Relaxed structures: Sc2Se2Te

In Sc2Se2Te, a fraction x of the Sc atoms was replaced by Al. Every composition used one cell of 10 atoms with 4 of these sites, and the atoms and the lattice relaxed.

Sc2Se2Te (Immm), relaxed in PBEsol (our DFT code):
{"group": "Immm", "cell": {"a": 3.91, "b": 5.32, "c": 12.402}, "sites": [["Sc", "4i", 0, 0, 0.17], ["Se", "4j", 0, 0.5, 0.1831], ["Te", "2b", 0, 0.5, 0.5]]}

Sc2Se2Te (Immm), relaxed in SG4 (VASP):
{"group": "Immm", "cell": {"a": 3.898, "b": 5.327, "c": 12.341}, "sites": [["Sc", "4i", 0, 0, 0.1711], ["Se", "4j", 0, 0.5, 0.1806], ["Te", "2b", 0, 0.5, 0.5]]}

Sc2Se2Te (Immm), relaxed in HISS (our DFT code):
{"group": "Immm", "cell": {"a": 3.972, "b": 5.353, "c": 12.698}, "sites": [["Sc", "4i", 0, 0, 0.1665], ["Se", "4j", 0, 0.5, 0.1912], ["Te", "2b", 0, 0.5, 0.5]]}

Sc2Se2Te (Immm), relaxed in LDA (SIESTA):
{"group": "Immm", "cell": {"a": 3.881, "b": 5.283, "c": 12.25}, "sites": [["Sc", "4i", 0, 0, 0.1707], ["Se", "4j", 0, 0.5, 0.1808], ["Te", "2b", 0, 0.5, 0.5]]}

Sc3AlSe4Te2 (C2), relaxed in r2SCAN (our DFT code):
{"group": "C2", "cell": {"a": 6.624, "b": 12.607, "c": 6.615, "beta": 107.1}, "sites": [["Al", "2b", 0, 0.6732, 0.5], ["Sc", "2a", 0, 0.1643, 0], ["Sc", "2a", 0, 0.8375, 0], ["Sc", "2b", 0, 0.3301, 0.5], ["Se", "4c", 0.238, 0.8057, 0.739], ["Se", "4c", 0.2434, 0.6883, 0.252], ["Te", "4c", 0.2332, 0.5034, 0.7489]]}

Sc3AlSe4Te2 (C2), relaxed in HSE06 (our DFT code):
{"group": "C2", "cell": {"a": 6.614, "b": 12.611, "c": 6.603, "beta": 107.24}, "sites": [["Al", "2b", 0, 0.6723, 0.5], ["Sc", "2a", 0, 0.164, 0], ["Sc", "2a", 0, 0.8379, 0], ["Sc", "2b", 0, 0.3306, 0.5], ["Se", "4c", 0.2374, 0.8048, 0.7385], ["Se", "4c", 0.2432, 0.6891, 0.2519], ["Te", "4c", 0.2316, 0.5037, 0.7495]]}

ScAlSe2Te (Imm2), relaxed in PBEsol (our DFT code):
{"group": "Imm2", "cell": {"a": 3.815, "b": 5.259, "c": 12.44}, "sites": [["Al", "2b", 0, 0.5, 0.1684], ["Sc", "2b", 0, 0.5, 0.8345], ["Se", "2a", 0, 0, 0.186], ["Se", "2a", 0, 0, 0.8035], ["Te", "2a", 0, 0, 0.5076]]}

ScAlSe2Te (Imm2), relaxed in SG4 (VASP):
{"group": "Imm2", "cell": {"a": 3.801, "b": 5.266, "c": 12.371}, "sites": [["Al", "2a", 0, 0, 0.1695], ["Sc", "2a", 0, 0, 0.8334], ["Se", "2b", 0, 0.5, 0.1837], ["Se", "2b", 0, 0.5, 0.8053], ["Te", "2b", 0, 0.5, 0.5081]]}

ScAlSe2Te (Imm2), relaxed in r2SCAN (our DFT code):
{"group": "Imm2", "cell": {"a": 3.857, "b": 5.296, "c": 12.588}, "sites": [["Al", "2b", 0, 0.5, 0.1675], ["Sc", "2b", 0, 0.5, 0.8353], ["Se", "2a", 0, 0, 0.1885], ["Se", "2a", 0, 0, 0.8003], ["Te", "2a", 0, 0, 0.5084]]}

ScAlSe2Te (Imm2), relaxed in HISS (our DFT code):
{"group": "Imm2", "cell": {"a": 3.838, "b": 5.266, "c": 12.58}, "sites": [["Al", "2a", 0, 0, 0.1665], ["Sc", "2a", 0, 0, 0.8362], ["Se", "2b", 0, 0.5, 0.1898], ["Se", "2b", 0, 0.5, 0.7982], ["Te", "2b", 0, 0.5, 0.5093]]}

ScAlSe2Te (Imm2), relaxed in HSE06 (our DFT code):
{"group": "Imm2", "cell": {"a": 3.843, "b": 5.287, "c": 12.59}, "sites": [["Al", "2a", 0, 0, 0.167], ["Sc", "2a", 0, 0, 0.8357], ["Se", "2b", 0, 0.5, 0.189], ["Se", "2b", 0, 0.5, 0.7994], ["Te", "2b", 0, 0.5, 0.5089]]}

ScAlSe2Te (Imm2), relaxed in LDA (SIESTA):
{"group": "Imm2", "cell": {"a": 3.801, "b": 5.239, "c": 12.289}, "sites": [["Al", "2a", 0, 0, 0.1692], ["Sc", "2a", 0, 0, 0.8337], ["Se", "2b", 0, 0.5, 0.1839], ["Se", "2b", 0, 0.5, 0.8066], ["Te", "2b", 0, 0.5, 0.5067]]}

ScAl3Se4Te2 (C2), unstable to distortion according to a learned potential, relaxed in r2SCAN (our DFT code):
{"group": "C2", "cell": {"a": 6.488, "b": 12.411, "c": 6.476, "beta": 107.69}, "sites": [["Al", "2a", 0, 0.1683, 0], ["Al", "2a", 0, 0.8226, 0], ["Al", "2b", 0, 0.6671, 0.5], ["Sc", "2b", 0, 0.3431, 0.5], ["Se", "4c", 0.2434, 0.6913, 0.2457], ["Se", "4c", 0.2457, 0.8031, 0.7562], ["Te", "4c", 0.2306, 0.0051, 0.2487]]}

ScAl3Se4Te2 (C2), unstable to distortion according to a learned potential, relaxed in HSE06 (our DFT code):
{"group": "C2", "cell": {"a": 6.473, "b": 12.395, "c": 6.459, "beta": 107.81}, "sites": [["Al", "2a", 0, 0.1682, 0], ["Al", "2a", 0, 0.8234, 0], ["Al", "2b", 0, 0.6664, 0.5], ["Sc", "2b", 0, 0.343, 0.5], ["Se", "4c", 0.2431, 0.6916, 0.2454], ["Se", "4c", 0.2454, 0.8025, 0.756], ["Te", "4c", 0.2287, 0.0053, 0.2496]]}

Al2Se2Te (Immm), relaxed in PBEsol (our DFT code):
{"group": "Immm", "cell": {"a": 3.736, "b": 5.206, "c": 12.111}, "sites": [["Al", "4i", 0, 0, 0.1692], ["Se", "4j", 0, 0.5, 0.192], ["Te", "2b", 0, 0.5, 0.5]]}

Al2Se2Te (Immm), relaxed in HISS (our DFT code):
{"group": "Immm", "cell": {"a": 3.741, "b": 5.166, "c": 12.172}, "sites": [["Al", "4i", 0, 0, 0.1677], ["Se", "4j", 0, 0.5, 0.1957], ["Te", "2b", 0, 0.5, 0.5]]}

Al2Se2Te (Immm), relaxed in HSE06 (our DFT code):
{"group": "Immm", "cell": {"a": 3.751, "b": 5.198, "c": 12.2}, "sites": [["Al", "4i", 0, 0, 0.1679], ["Se", "4j", 0, 0.5, 0.1951], ["Te", "2b", 0, 0.5, 0.5]]}

Al2Se2Te (started in Immm), relaxed in LDA (SIESTA):
{"group": "C2/m", "cell": {"a": 6.409, "b": 12.007, "c": 3.727, "beta": 125.55}, "sites": [["Al", "4g", 0, 0.1701, 0], ["Se", "4h", 0, 0.3109, 0.5], ["Te", "2c", 0, 0, 0.5]]}
